Relaxed structures: I-43m Li3NbO4(110) on F-43m BeS(110)

2 cells of Li3NbO4(110) on 6 of BeS(110), with [001] along [1-1-1]; the film is strained by +0.8% and +0.8% in the plane and −0.3% along its normal. The learned potential PET-MAD placed the film on the substrate, for up to three pairs of terminations. DFT then relaxed up to 6 Å on each side of the interface, with the rest of the substrate held and the rest of the film rigid, and the same atoms of each slab alone.

The strained slab of I-43m Li3NbO4(110) alone (72 Li, 24 Nb and 96 O atoms), relaxed in r2SCAN+rVV10:
192
Lattice="6.8798 4.8647 0 -6.8798 9.7294 0 0 0 30.72" pbc="T T F"
O 6.097 5.351 6.601
O -0.782 7.784 6.602
Li 0.674 1.56 6.726
O 0.681 5.246 6.687
Li 0.674 8.857 6.726
O 0.681 12.543 6.686
Li -0.752 4.09 6.884
Li -0.752 11.387 6.885
Nb -0.197 6.466 7.718
Nb -0.195 13.764 7.717
O -0.078 2.795 7.996
Li 1.749 4.367 8.025
O -1.711 5.336 8.009
Li 5.112 6.342 7.968
Li -1.768 8.775 7.968
O -0.077 10.092 7.996
Li 1.748 11.663 8.024
O -1.71 12.634 8.01
O 1.572 7.849 8.108
O -5.309 10.281 8.107
O 3.345 5.47 8.164
O -3.535 7.902 8.164
Li 3.546 9.238 8.309
Li -3.331 11.673 8.31
O 2.386 2.963 9.426
Li 4.158 4.152 9.429
Li -2.726 6.582 9.43
Nb 2.701 6.598 9.444
Nb -4.179 9.03 9.444
O 2.386 10.26 9.426
Nb 0.755 1.995 9.502
Li -1.131 4.15 9.539
O 6.072 5.355 9.453
O 0.807 5.625 9.49
O -0.807 7.787 9.453
O 4.111 7.865 9.481
Nb 0.755 9.292 9.502
O -2.769 10.297 9.48
Li -1.129 11.448 9.539
O 0.806 12.921 9.49
O 1.502 7.886 10.827
O -5.378 10.318 10.826
O -0.095 2.962 10.864
O -1.748 5.524 10.923
O 3.265 5.572 10.928
O -3.615 8.005 10.928
Li 3.46 9.218 10.923
O -0.094 10.26 10.864
Li -3.42 11.651 10.923
O -1.748 12.822 10.923
Li 1.694 4.254 11.057
Nb -0.231 6.614 11.126
Li 4.985 6.771 11.099
Li -1.894 9.204 11.098
Li 1.693 11.551 11.057
Nb -0.231 13.912 11.126
Li -0.931 4.132 12.325
Li 4.075 4.348 12.325
O 5.948 5.438 12.339
O 0.72 5.537 12.341
Li -2.805 6.78 12.325
O -0.931 7.87 12.339
Li -0.931 11.429 12.325
O 0.72 12.834 12.341
Li 0.635 1.916 12.506
O 2.51 3.008 12.491
Li 2.509 6.563 12.506
O 4.16 7.967 12.492
Li -4.371 8.995 12.506
Li 0.635 9.213 12.506
O 2.51 10.305 12.491
O -2.72 10.399 12.492
Nb 3.211 9.048 13.698
Nb -3.669 11.481 13.698
Li 1.583 4.347 13.754
Li 5.116 6.645 13.755
Li -1.764 9.078 13.755
Li 1.583 11.644 13.754
O -0.183 3.103 13.947
O 3.358 5.396 13.946
Li 0.018 6.788 13.94
O -3.522 7.829 13.946
O 1.686 7.971 13.909
O -5.194 10.403 13.909
O -0.183 10.4 13.947
Li 0.018 14.085 13.94
O -1.918 5.419 14.016
O -1.918 12.716 14.016
Li 0.633 1.7 15.363
O 2.627 2.983 15.363
Nb -0.765 4.194 15.361
Nb 4.187 4.485 15.364
O 0.643 5.439 15.362
O 5.831 5.395 15.363
Li 2.303 6.636 15.362
Nb -2.693 6.917 15.364
O -1.049 7.828 15.363
O 4.178 8.094 15.362
Li 0.633 8.997 15.363
Li -4.577 9.069 15.362
O 2.627 10.281 15.363
O -2.702 10.526 15.362
Nb -0.765 11.491 15.361
O 0.643 12.736 15.362
O -1.919 5.42 16.708
O -1.919 12.717 16.708
O -0.185 3.108 16.78
O 3.358 5.397 16.779
Li 0.019 6.788 16.784
O -3.522 7.829 16.779
O 1.686 7.969 16.815
O -5.194 10.402 16.815
O -0.185 10.405 16.78
Li 0.019 14.085 16.784
Li 1.581 4.347 16.972
Li 5.118 6.647 16.969
Nb 3.21 9.048 17.025
Li -1.762 9.08 16.969
Nb -3.669 11.48 17.025
Li 1.581 11.644 16.972
Li 0.635 1.916 18.22
O 2.509 3.006 18.233
Li 2.509 6.564 18.22
O 4.159 7.969 18.235
Li -4.37 8.997 18.22
Li 0.635 9.213 18.22
O 2.509 10.303 18.233
O -2.72 10.402 18.235
Li -0.931 4.131 18.4
Li 4.075 4.349 18.4
O 5.95 5.44 18.385
O 0.72 5.534 18.386
Li -2.805 6.781 18.4
O -0.93 7.873 18.385
Li -0.931 11.428 18.4
O 0.72 12.832 18.386
Nb -0.231 6.615 19.597
Li 4.992 6.771 19.616
Li -1.888 9.203 19.616
Nb -0.231 13.912 19.597
Li 1.697 4.258 19.651
Li 1.697 11.555 19.651
O -1.752 5.527 19.797
O 3.264 5.567 19.789
O -3.616 7.999 19.789
Li 3.459 9.219 19.796
Li -3.421 11.651 19.796
O -1.752 12.824 19.797
O -0.094 2.97 19.852
O 1.503 7.882 19.894
O -5.377 10.315 19.894
O -0.094 10.267 19.852
Nb 0.754 2.002 21.215
Li -1.13 4.157 21.171
O 0.807 5.626 21.236
O 4.118 7.862 21.238
Nb 0.754 9.299 21.215
O -2.762 10.295 21.238
Li -1.13 11.454 21.171
O 0.807 12.923 21.236
O 2.388 2.969 21.294
Li 4.162 4.135 21.293
O 6.079 5.359 21.267
Li -2.718 6.568 21.293
Nb 2.707 6.601 21.268
O -0.801 7.791 21.267
Nb -4.173 9.034 21.268
O 2.388 10.266 21.294
Li 3.559 9.251 22.389
Li -3.321 11.683 22.389
O 3.347 5.474 22.553
O 1.573 7.849 22.612
O -3.533 7.907 22.553
O -5.307 10.282 22.612
O -0.071 2.8 22.721
Li 1.736 4.381 22.669
O -1.709 5.337 22.713
Li 5.113 6.315 22.743
Li -1.767 8.748 22.743
O -0.071 10.097 22.721
Li 1.736 11.678 22.669
O -1.709 12.634 22.713
Nb -0.188 6.463 23.011
Nb -0.188 13.76 23.011
Li -0.756 4.084 23.826
Li -0.756 11.381 23.826
Li 0.676 1.56 23.972
O 0.68 5.234 24.041
Li 0.676 8.857 23.972
O 0.68 12.531 24.041
O 6.102 5.356 24.119
O -0.778 7.788 24.119
